Relaxed point defects in GeSSe (I212121)

Each is one defect in a periodic cell, named by the atoms that it adds and removes. Nearby atoms may have rearranged, and its site needn't be the most stable one. Unless it was free, the lattice is the bulk crystal's, which may come from another functional.

One S vacancy (Ge16S15Se16, charge +2), loosely relaxed in r2SCAN+rVV10:
47
Lattice="0 11.1974 0 11.5413 0 0 5.7706 5.5987 -9.3577" pbc="T T T"
Se 10.056 11.183 -9.287
Se 15.837 11.199 -9.345
Se 7.146 8.277 -9.229
Se 7.538 13.989 -9.126
Ge 5.515 14.906 -8.683
Ge 11.613 15.423 -8.191
Ge 5.717 9.788 -8.116
Ge 11.578 9.791 -8.137
S 4.383 14.021 -7.059
S 10.286 14.027 -7.06
S 12.95 5.602 -7.041
S 10.279 8.367 -6.997
S 7.056 11.2 -7.019
S 12.911 11.201 -7.024
S 4.329 8.425 -6.924
Ge 11.591 6.943 -5.879
Ge 5.747 12.604 -5.89
Ge 11.583 12.611 -5.91
Ge 5.437 7.555 -5.267
Se 7.542 8.344 -4.997
Se 7.176 2.906 -4.782
Se 12.97 2.86 -4.664
Se 10.144 5.474 -4.714
Se 4.303 11.207 -4.678
Se 10.08 11.213 -4.746
Se 12.973 8.357 -4.599
Se 4.428 5.604 -4.533
Ge 8.639 12.661 -3.58
Ge 8.766 6.905 -3.47
Ge 2.861 12.63 -3.475
Ge 2.774 6.889 -3.356
S 7.287 11.244 -2.467
S 9.962 2.797 -2.364
S 4.218 8.339 -2.389
S 9.999 8.432 -2.371
S 4.168 2.826 -2.315
S 7.341 5.625 -2.346
S 1.57 11.171 -2.348
S 1.477 5.544 -2.175
Ge 3.002 9.876 -1.253
Ge 8.589 9.851 -1.338
Ge 8.637 4.179 -1.209
Ge 2.837 4.122 -1.074
Se 10.219 11.18 -0.153
Se 7.241 8.398 -0.085
Se 4.395 0.091 -0.013
Se 7.205 2.75 -0.023

One S vacancy (Ge16S15Se16), relaxed in r2SCAN+rVV10:
47
Lattice="0 11.1974 0 11.5413 0 0 5.7706 5.5987 -9.3577" pbc="T T T"
Se 7.176 8.319 -9.331
Se 10.088 11.199 -9.311
Se 15.854 11.204 -9.313
Se 7.25 14.34 -8.975
Ge 11.597 15.418 -8.202
Ge 5.738 9.744 -8.12
Ge 11.571 9.777 -8.147
Ge 5.69 15.787 -7.881
S 10.266 13.995 -7.091
S 12.917 5.598 -7.028
S 4.43 8.301 -7.005
S 10.266 8.402 -6.957
S 7.054 11.199 -7.023
S 12.9 11.199 -7.041
S 4.453 14.108 -6.987
Ge 5.688 6.627 -6.128
Ge 11.589 6.966 -5.856
Ge 5.745 12.633 -5.893
Ge 11.579 12.616 -5.916
Se 7.261 8.07 -5.045
Se 7.187 2.868 -4.695
Se 12.987 2.857 -4.691
Se 10.203 5.472 -4.666
Se 4.32 11.168 -4.707
Se 10.116 11.196 -4.727
Se 4.265 5.491 -4.585
Se 12.999 8.418 -4.641
Ge 8.67 6.884 -3.561
Ge 2.87 12.596 -3.508
Ge 8.671 12.623 -3.533
Ge 2.875 6.999 -3.402
S 9.949 8.385 -2.473
S 9.977 2.834 -2.381
S 7.36 11.191 -2.424
S 4.18 2.776 -2.322
S 7.324 5.589 -2.337
S 1.54 11.218 -2.343
S 1.55 5.6 -2.232
S 4.143 8.42 -2.214
Ge 8.678 9.779 -1.261
Ge 8.654 4.194 -1.193
Ge 2.878 4.165 -1.142
Ge 2.886 9.924 -1.115
Se 7.234 8.359 -0.056
Se 4.455 0.125 -0.044
Se 10.007 0.113 -0.041
Se 7.211 2.747 -0.018

One S vacancy (Ge16S15Se16, charge -2), relaxed in r2SCAN+rVV10:
47
Lattice="0 11.1974 0 11.5413 0 0 5.7706 5.5987 -9.3577" pbc="T T T"
Se 9.929 5.556 -9.281
Se 10.041 11.221 -9.322
Se 15.952 5.582 -9.151
Ge 11.556 9.809 -8.182
Ge 11.511 15.406 -8.173
Ge 5.701 9.823 -8.121
Ge 6.064 15.404 -7.827
S 4.447 13.814 -7.165
S 12.832 5.606 -7.028
S 10.224 8.418 -7.041
S 7.093 11.19 -7.02
S 12.888 11.198 -7.038
S 10.233 13.982 -6.999
S 4.453 8.541 -6.87
Ge 6.079 6.959 -6.171
Ge 11.51 6.994 -5.876
Ge 5.71 12.556 -5.906
Ge 11.566 12.579 -5.875
Se 4.397 5.598 -4.845
Se 7.143 2.845 -4.713
Se 13.016 2.796 -4.673
Se 9.938 5.651 -4.748
Se 10.06 11.176 -4.716
Se 12.947 8.363 -4.627
Se 4.365 11.121 -4.589
Se 7.092 8.548 -4.505
Ge 2.983 6.905 -3.569
Ge 8.592 7.156 -3.469
Ge 8.643 12.645 -3.516
Ge 2.903 12.554 -3.44
S 9.994 2.841 -2.413
S 1.598 5.532 -2.413
S 7.337 5.622 -2.358
S 4.22 8.402 -2.424
S 4.208 2.767 -2.281
S 9.999 8.413 -2.26
S 1.561 11.177 -2.312
S 7.403 11.295 -2.265
Ge 2.855 4.163 -1.181
Ge 8.676 4.233 -1.244
Ge 2.817 9.644 -1.201
Ge 8.774 9.898 -1.099
Se 10.108 5.667 -0.061
Se 1.332 8.245 -0.147
Se 7.182 8.441 -0.066
Se 1.353 2.765 -0.001
Se 7.239 2.795 -0.019

One S vacancy (Ge16S15Se16, charge -1, atomic moments summing to 0.7 μB), relaxed in r2SCAN+rVV10:
47
Lattice="0 11.1974 0 11.5413 0 0 5.7706 5.5987 -9.3577" pbc="T T T"
Se 15.877 11.227 -9.353
Se 10.039 5.637 -9.323
Se 15.844 5.656 -9.264
Se 7.161 8.339 -9.341
Se 10.066 11.204 -9.333
Se 7.156 14.024 -9.324
Ge 11.566 9.793 -8.178
Ge 11.532 15.408 -8.185
Ge 5.733 9.775 -8.111
Ge 5.91 15.606 -7.905
S 4.475 13.978 -7.093
S 12.85 5.602 -7.029
S 10.235 8.414 -7.022
S 7.086 11.196 -7.022
S 12.889 11.199 -7.043
S 10.235 13.986 -7.032
S 4.474 8.404 -6.919
Ge 5.919 6.79 -6.087
Ge 11.528 6.986 -5.873
Ge 5.739 12.603 -5.911
Ge 11.569 12.597 -5.895
Se 13.008 2.827 -4.691
Se 7.171 2.851 -4.696
Se 4.314 5.539 -4.716
Se 10.03 5.572 -4.727
Se 7.167 8.389 -4.679
Se 4.351 11.15 -4.662
Se 10.086 11.189 -4.719
Se 12.949 8.391 -4.636
Ge 2.919 6.955 -3.496
Ge 8.646 7.049 -3.487
Ge 2.888 12.571 -3.483
Ge 8.658 12.63 -3.511
S 9.99 2.825 -2.378
S 4.197 8.418 -2.367
S 7.375 11.211 -2.363
S 4.192 2.782 -2.323
S 1.564 5.594 -2.302
S 7.347 5.608 -2.336
S 10.007 8.389 -2.313
S 1.558 11.193 -2.334
Ge 2.862 4.164 -1.175
Ge 8.671 4.21 -1.206
Ge 2.858 9.761 -1.177
Ge 8.727 9.837 -1.173
Se 7.189 8.408 -0.065
Se 7.23 2.759 -0.019

One S vacancy (Ge16S15Se16, charge +1, atomic moments summing to 0.7 μB), loosely relaxed in r2SCAN+rVV10:
47
Lattice="0 11.1974 0 11.5413 0 0 5.7706 5.5987 -9.3577" pbc="T T T"
Se 10.013 11.206 -9.251
Se 15.814 11.232 -9.281
Se 7.077 8.283 -9.112
Se 7.756 14.057 -9.13
Ge 16.91 14.335 -9.077
Ge 11.654 15.369 -8.286
Ge 11.567 9.805 -8.147
Ge 5.662 9.816 -7.988
S 12.919 5.589 -7.103
S 10.336 14.004 -7.103
S 10.248 8.363 -7.048
S 7.053 11.247 -6.985
S 12.936 11.174 -7.019
S 4.64 14.232 -6.927
S 4.216 8.558 -6.78
Ge 11.51 6.885 -5.947
Ge 11.643 12.629 -5.923
Ge 5.794 12.692 -5.832
Ge 5.199 7.752 -4.957
Se 7.416 8.334 -4.986
Se 10.013 5.422 -4.844
Se 7.296 2.93 -4.725
Se 13.022 2.902 -4.697
Se 10.17 11.244 -4.719
Se 4.341 5.578 -4.649
Se 12.879 8.254 -4.607
Se 4.361 11.279 -4.602
Ge 8.691 6.891 -3.561
Ge 2.866 12.673 -3.462
Ge 8.733 12.689 -3.534
Ge 2.676 6.725 -3.419
S 4.192 8.266 -2.64
S 9.974 8.397 -2.525
S 7.349 11.277 -2.484
S 7.337 5.6 -2.357
S 1.566 11.179 -2.394
S 10.035 2.824 -2.286
S 4.117 2.847 -2.217
S 1.395 5.502 -2.116
Ge 8.65 9.859 -1.385
Ge 3.01 9.884 -1.324
Ge 8.658 4.199 -1.194
Ge 2.767 4.114 -0.976
Se 7.28 8.352 -0.173
Se 4.551 11.256 -0.209
Se 10.299 10.969 -0.149
Se 7.206 2.769 -0.024

One S vacancy (Ge16S15Se16, charge +2), relaxed in HSE06:
47
Lattice="0 11.1974 0 11.5413 0 0 5.7706 5.5987 -9.3577" pbc="T T T"
Se 15.831 11.188 -9.35
Se 10.05 11.169 -9.282
Se 7.15 8.301 -9.237
Se 7.544 13.976 -9.128
Ge 5.523 14.885 -8.677
Ge 11.602 15.428 -8.19
Ge 5.725 9.8 -8.125
Ge 11.575 9.791 -8.132
S 4.401 14.009 -7.058
S 10.291 14.031 -7.059
S 12.927 5.602 -7.04
S 10.283 8.365 -7.001
S 7.052 11.203 -7.024
S 12.9 11.201 -7.029
S 4.343 8.441 -6.931
Ge 11.578 6.94 -5.88
Ge 5.751 12.596 -5.886
Ge 11.579 12.609 -5.919
Ge 5.45 7.55 -5.297
Se 7.542 8.356 -4.996
Se 7.173 2.886 -4.766
Se 12.961 2.836 -4.658
Se 10.146 5.487 -4.695
Se 4.298 11.217 -4.674
Se 10.083 11.224 -4.744
Se 12.968 8.346 -4.611
Se 4.451 5.634 -4.478
Ge 8.646 12.664 -3.575
Ge 8.755 6.914 -3.475
Ge 2.854 12.624 -3.464
Ge 2.773 6.914 -3.347
S 9.955 2.804 -2.368
S 7.347 5.635 -2.351
S 4.198 8.337 -2.359
S 9.983 8.436 -2.391
S 7.31 11.27 -2.441
S 4.159 2.818 -2.314
S 1.577 11.16 -2.345
S 1.499 5.527 -2.2
Ge 8.586 9.839 -1.344
Ge 8.632 4.183 -1.224
Ge 2.993 9.868 -1.244
Ge 2.844 4.124 -1.083
Se 10.244 11.142 -0.191
Se 7.242 8.412 -0.071
Se 4.397 0.077 -0.025
Se 7.204 2.77 -0.023

One S vacancy (Ge16S15Se16, charge +1, atomic moments summing to 0.6 μB), relaxed in HSE06:
47
Lattice="0 11.1974 0 11.5413 0 0 5.7706 5.5987 -9.3577" pbc="T T T"
Se 15.818 11.213 -9.279
Se 9.995 11.183 -9.233
Se 7.082 8.295 -9.117
Se 7.767 14.041 -9.126
Ge 16.919 14.335 -9.074
Ge 11.653 15.377 -8.282
Ge 11.562 9.799 -8.145
Ge 5.674 9.818 -7.988
S 12.905 5.596 -7.1
S 10.336 14.017 -7.105
S 10.249 8.365 -7.046
S 7.05 11.248 -6.989
S 12.915 11.179 -7.031
S 4.661 14.236 -6.928
S 4.232 8.586 -6.766
Ge 11.498 6.883 -5.949
Ge 11.631 12.63 -5.933
Ge 5.796 12.687 -5.841
Ge 5.196 7.763 -4.953
Se 7.416 8.343 -4.982
Se 10.014 5.441 -4.828
Se 7.295 2.912 -4.73
Se 13.014 2.875 -4.693
Se 10.167 11.255 -4.718
Se 4.354 5.601 -4.622
Se 12.869 8.236 -4.61
Se 4.361 11.289 -4.604
Ge 8.687 6.903 -3.556
Ge 2.862 12.661 -3.454
Ge 8.731 12.69 -3.534
Ge 2.673 6.732 -3.418
S 4.167 8.271 -2.648
S 9.96 8.403 -2.52
S 7.364 11.283 -2.478
S 7.349 5.605 -2.361
S 1.583 11.167 -2.384
S 10.021 2.826 -2.295
S 4.107 2.833 -2.217
S 1.416 5.488 -2.123
Ge 8.647 9.856 -1.386
Ge 3.018 9.875 -1.32
Ge 8.659 4.201 -1.202
Ge 2.769 4.106 -0.984
Se 7.279 8.369 -0.169
Se 10.319 10.941 -0.171
Se 4.569 11.243 -0.23
Se 7.203 2.784 -0.03

One S vacancy (Ge16S15Se16), relaxed in HSE06:
47
Lattice="0 11.1974 0 11.5413 0 0 5.7706 5.5987 -9.3577" pbc="T T T"
Se 7.184 8.33 -9.327
Se 10.082 11.179 -9.305
Se 15.855 11.177 -9.322
Se 7.247 14.356 -8.96
Ge 11.595 15.423 -8.2
Ge 5.74 9.739 -8.124
Ge 11.574 9.781 -8.144
Ge 5.689 15.791 -7.873
S 10.283 14.004 -7.084
S 12.904 5.599 -7.029
S 4.449 8.295 -7.014
S 10.284 8.398 -6.966
S 7.028 11.202 -7.024
S 12.89 11.203 -7.038
S 4.462 14.117 -6.984
Ge 5.679 6.618 -6.132
Ge 11.587 6.964 -5.861
Ge 5.742 12.642 -5.898
Ge 11.576 12.614 -5.918
Se 7.253 8.051 -5.064
Se 7.19 2.848 -4.696
Se 12.982 2.838 -4.689
Se 10.201 5.485 -4.669
Se 4.321 11.199 -4.7
Se 10.112 11.207 -4.734
Se 4.262 5.496 -4.587
Se 12.99 8.394 -4.634
Ge 8.671 6.894 -3.575
Ge 2.87 12.605 -3.497
Ge 8.672 12.62 -3.533
Ge 2.883 7 -3.4
S 9.936 8.384 -2.474
S 9.963 2.823 -2.375
S 7.378 11.191 -2.423
S 4.17 2.785 -2.32
S 7.351 5.592 -2.347
S 1.567 11.22 -2.331
S 1.569 5.604 -2.238
S 4.136 8.424 -2.212
Ge 8.683 9.783 -1.263
Ge 8.649 4.188 -1.198
Ge 2.874 4.166 -1.145
Ge 2.887 9.915 -1.104
Se 7.233 8.384 -0.056
Se 4.446 0.113 -0.035
Se 10.01 0.1 -0.038
Se 7.207 2.759 -0.016

One S vacancy (Ge16S15Se16, charge -1, atomic moments summing to 0.7 μB), relaxed in HSE06:
47
Lattice="0 11.1974 0 11.5413 0 0 5.7706 5.5987 -9.3577" pbc="T T T"
Se 15.876 11.203 -9.353
Se 10.035 5.616 -9.325
Se 15.848 5.629 -9.267
Se 7.171 8.352 -9.334
Se 10.067 11.188 -9.336
Se 7.152 14.046 -9.317
Ge 11.562 9.795 -8.171
Ge 11.538 15.415 -8.184
Ge 5.738 9.773 -8.112
Ge 5.91 15.607 -7.898
S 4.487 13.985 -7.086
S 12.847 5.604 -7.03
S 10.252 8.412 -7.018
S 7.069 11.198 -7.022
S 12.871 11.203 -7.041
S 10.253 13.993 -7.038
S 4.492 8.401 -6.929
Ge 5.914 6.785 -6.094
Ge 11.531 6.981 -5.875
Ge 5.738 12.607 -5.914
Ge 11.561 12.598 -5.896
Se 7.172 2.833 -4.7
Se 12.998 2.809 -4.689
Se 4.316 5.558 -4.714
Se 10.033 5.588 -4.721
Se 7.156 8.361 -4.686
Se 4.354 11.169 -4.661
Se 10.089 11.198 -4.714
Se 12.946 8.371 -4.631
Ge 2.92 6.956 -3.49
Ge 8.644 7.05 -3.487
Ge 2.894 12.58 -3.484
Ge 8.658 12.629 -3.515
S 9.972 2.825 -2.38
S 4.185 8.423 -2.368
S 7.39 11.214 -2.369
S 4.182 2.785 -2.321
S 1.58 5.595 -2.301
S 7.366 5.609 -2.337
S 9.99 8.388 -2.311
S 1.58 11.2 -2.34
Ge 2.861 4.164 -1.177
Ge 8.668 4.206 -1.207
Ge 2.854 9.761 -1.182
Ge 8.72 9.836 -1.178
Se 7.19 8.419 -0.06
Se 7.228 2.776 -0.01

One S vacancy (Ge16S15Se16, charge -2), relaxed in HSE06:
47
Lattice="0 11.1974 0 11.5413 0 0 5.7706 5.5987 -9.3577" pbc="T T T"
Se 7.142 8.378 -9.338
Se 10.043 11.199 -9.34
Se 9.924 16.732 -9.285
Se 15.948 5.542 -9.156
Ge 11.558 9.812 -8.194
Ge 11.512 15.409 -8.173
Ge 5.705 9.827 -8.125
Ge 6.074 15.405 -7.829
S 4.464 13.827 -7.15
S 10.249 8.421 -7.05
S 12.816 5.608 -7.028
S 7.081 11.193 -7.02
S 12.861 11.201 -7.037
S 10.253 13.987 -6.996
S 4.477 8.536 -6.887
Ge 6.085 6.96 -6.166
Ge 11.507 6.994 -5.877
Ge 5.708 12.554 -5.906
Ge 11.559 12.581 -5.866
Se 4.401 5.631 -4.836
Se 9.935 5.67 -4.741
Se 10.066 11.187 -4.702
Se 7.148 14.019 -4.721
Se 13.012 13.975 -4.665
Se 12.941 8.353 -4.63
Se 4.373 11.123 -4.587
Se 7.073 8.535 -4.494
Ge 2.977 6.916 -3.567
Ge 8.589 7.163 -3.464
Ge 8.641 12.643 -3.513
Ge 2.909 12.55 -3.446
S 9.972 2.847 -2.412
S 1.614 5.543 -2.408
S 7.358 5.626 -2.357
S 4.203 8.405 -2.421
S 4.193 2.764 -2.286
S 9.989 8.411 -2.26
S 1.58 11.179 -2.318
S 7.418 11.288 -2.27
Ge 2.85 4.161 -1.19
Ge 8.677 4.238 -1.238
Ge 2.81 9.644 -1.204
Ge 8.764 9.885 -1.104
Se 1.317 8.258 -0.155
Se 10.115 5.658 -0.065
Se 7.18 8.446 -0.06
Se 7.244 2.804 -0.021
